Relaxed crystal structures

Mg3Ni4Si4N3 (I4/mmm), relaxed in r2SCAN:
{"group": "I4/mmm", "cell": {"a": 3.414, "c": 29.76}, "sites": [["Mg", "2a", 0, 0, 0], ["Mg", "4e", 0, 0, 0.2825], ["Ni", "8g", 0, 0.5, 0.1066], ["Si", "4e", 0, 0, 0.1561], ["Si", "4e", 0, 0, 0.4409], ["N", "2b", 0, 0, 0.5], ["N", "4e", 0, 0, 0.2131]]}

Ca3Ni4Ge4N3 (I4/mmm), relaxed in r2SCAN:
{"group": "I4/mmm", "cell": {"a": 3.636, "c": 31.148}, "sites": [["Ca", "2a", 0, 0, 0], ["Ca", "4e", 0, 0, 0.2873], ["Ni", "8g", 0, 0.5, 0.106], ["Ge", "4e", 0, 0, 0.1534], ["Ge", "4e", 0, 0, 0.4397], ["N", "2b", 0, 0, 0.5], ["N", "4e", 0, 0, 0.2114]]}

Ca3Pd4Si4N3 (I4/mmm), relaxed in r2SCAN:
{"group": "I4/mmm", "cell": {"a": 3.872, "c": 29.598}, "sites": [["Ca", "2a", 0, 0, 0], ["Ca", "4e", 0, 0, 0.2898], ["Pd", "8g", 0, 0.5, 0.1052], ["Si", "4e", 0, 0, 0.155], ["Si", "4e", 0, 0, 0.4423], ["N", "2b", 0, 0, 0.5], ["N", "4e", 0, 0, 0.2114]]}

CaPd2Si2 (I4/mmm), relaxed in r2SCANh:
{"group": "I4/mmm", "cell": {"a": 4.206, "c": 9.79}, "sites": [["Ca", "2a", 0, 0, 0], ["Pd", "4d", 0, 0.5, 0.25], ["Si", "4e", 0, 0, 0.3777]]}
